Relaxed point defects in AgYTe2 (P-421m)

Each is one defect in a periodic cell, named by the atoms that it adds and removes. Nearby atoms may have rearranged, and its site needn't be the most stable one. Unless it was free, the lattice is the bulk crystal's, which may come from another functional.

One Te vacancy (Ag12Te23Y12, charge +2), loosely relaxed in r2SCAN+rVV10:
47
Lattice="7.1142 7.1142 0 -7.1142 7.1142 0 0 0 13.8976" pbc="T T T"
Y -0.074 3.485 0.668
Y 0.024 10.709 0.875
Te -2.067 5.629 1.337
Te 4.947 5.652 1.342
Te 2.082 8.517 1.324
Te -5.028 8.626 1.351
Te -1.395 9.235 3.211
Te 1.492 12.155 3.208
Te -1.236 2.308 3.302
Y 3.783 7.372 3.581
Y -3.509 7.162 3.673
Ag 3.553 10.659 4.539
Ag -0.022 14.196 4.544
Ag -0.344 7.525 5.121
Ag -3.143 10.321 5.063
Y 0.091 10.777 5.494
Te 4.925 5.699 5.838
Y -0.175 3.389 5.883
Te -2.158 5.62 5.942
Te -5.047 8.533 5.921
Te 2.151 8.525 5.863
Te -1.419 9.237 7.821
Te 1.406 4.965 7.892
Te 1.455 12.131 7.9
Te -1.517 2.007 8.085
Y 3.481 7.039 8.34
Y -3.551 7.138 8.345
Ag -0.029 7.114 9.244
Ag -3.545 10.63 9.229
Ag 3.477 10.713 9.345
Ag 0.048 14.129 9.365
Y -0.015 10.663 10.148
Y 0.004 3.567 10.188
Te 4.955 5.618 10.584
Te -2.114 5.684 10.591
Te 2.07 8.528 10.58
Te -4.987 8.57 10.599
Te -1.492 2.047 12.455
Te 1.43 4.997 12.504
Te 1.456 12.137 12.535
Te -1.424 9.242 12.557
Y -3.531 7.143 12.986
Y 3.515 7.077 12.96
Ag 3.555 10.662 13.847
Ag 3.533 3.542 13.85
Ag -7.102 7.12 13.87
Ag -0.036 7.08 13.857

One Te vacancy (Ag12Te23Y12), relaxed in r2SCAN+rVV10:
47
Lattice="7.1142 7.1142 0 -7.1142 7.1142 0 0 0 13.8976" pbc="T T T"
Ag -3.539 3.554 0.002
Ag -7.082 7.124 0.034
Y -0.025 3.536 0.85
Y -0.064 10.618 1.022
Te -2.07 5.665 1.329
Te 4.949 5.672 1.338
Te 2.101 8.511 1.327
Te -4.987 8.628 1.348
Te -1.402 2.151 3.259
Te -1.401 9.216 3.35
Te 1.482 12.156 3.271
Y 3.562 7.137 3.67
Y -3.5 7.164 3.661
Ag 0.018 0.024 4.649
Ag -3.537 3.572 4.635
Ag 2.622 4.286 4.702
Ag 0.698 6.227 4.713
Y 0.011 10.69 5.501
Y -0.152 3.414 5.667
Te -2.037 5.728 5.874
Te 4.981 5.662 5.906
Te 2.1 8.548 5.914
Te -4.932 8.666 5.851
Te 1.426 4.963 7.939
Te -1.396 9.244 7.909
Te 1.47 12.141 7.879
Te -1.476 2.073 8.04
Y 3.522 7.08 8.292
Y -3.527 7.154 8.266
Ag -3.53 10.642 9.248
Ag -0.005 7.105 9.253
Ag 3.503 10.699 9.283
Ag 0.034 14.166 9.294
Y 0 3.566 10.196
Y 0.029 10.706 10.174
Te -2.134 5.682 10.576
Te 4.985 5.665 10.588
Te -4.987 8.548 10.575
Te 2.113 8.554 10.589
Te -1.431 9.241 12.549
Te -1.43 2.095 12.568
Te 1.43 4.999 12.553
Te 1.432 12.106 12.633
Y -3.554 7.132 12.966
Y 3.541 7.103 12.963
Ag 3.565 3.571 13.877
Ag -0.014 7.123 13.88

One Te vacancy (Ag12Te23Y12, charge +1, atomic moments summing to 0.5 μB), loosely relaxed in r2SCAN+rVV10:
47
Lattice="7.1142 7.1142 0 -7.1142 7.1142 0 0 0 13.8976" pbc="T T T"
Ag -7.109 7.112 0.014
Y -0.056 3.496 0.727
Y -0.07 10.607 1.006
Te -2.06 5.638 1.301
Te 2.095 8.503 1.331
Te -5.013 8.628 1.317
Te 4.929 5.646 1.35
Te -1.348 2.208 3.241
Te -1.389 9.208 3.345
Te 1.475 12.155 3.254
Y -3.494 7.164 3.598
Y 3.653 7.232 3.645
Ag 0.063 0.062 4.583
Ag -3.518 3.6 4.561
Ag 2.718 4.314 5.077
Ag 0.677 6.341 5.088
Y 0.006 10.683 5.483
Y -0.203 3.357 5.755
Te -2.039 5.718 5.843
Te -4.92 8.68 5.811
Te 5.023 5.721 5.898
Te 2.162 8.587 5.92
Te 1.471 12.153 7.839
Te 1.41 4.952 7.935
Te -1.397 9.245 7.879
Te -1.503 2.038 8.072
Y 3.507 7.057 8.327
Y -3.528 7.161 8.26
Ag -3.513 10.629 9.244
Ag -0.018 7.126 9.258
Ag 3.468 10.709 9.29
Ag 0.043 14.136 9.313
Y -0.017 3.541 10.203
Y 0.027 10.7 10.158
Te -2.136 5.681 10.55
Te 4.975 5.643 10.589
Te -4.986 8.543 10.559
Te 2.097 8.544 10.586
Te -1.473 2.05 12.503
Te 1.419 4.995 12.504
Te -1.433 9.236 12.539
Te 1.421 12.101 12.618
Y -3.553 7.119 12.948
Y 3.517 7.076 12.974
Ag 3.545 3.562 13.837
Ag -0.01 7.109 13.863
Ag 3.559 10.655 13.864
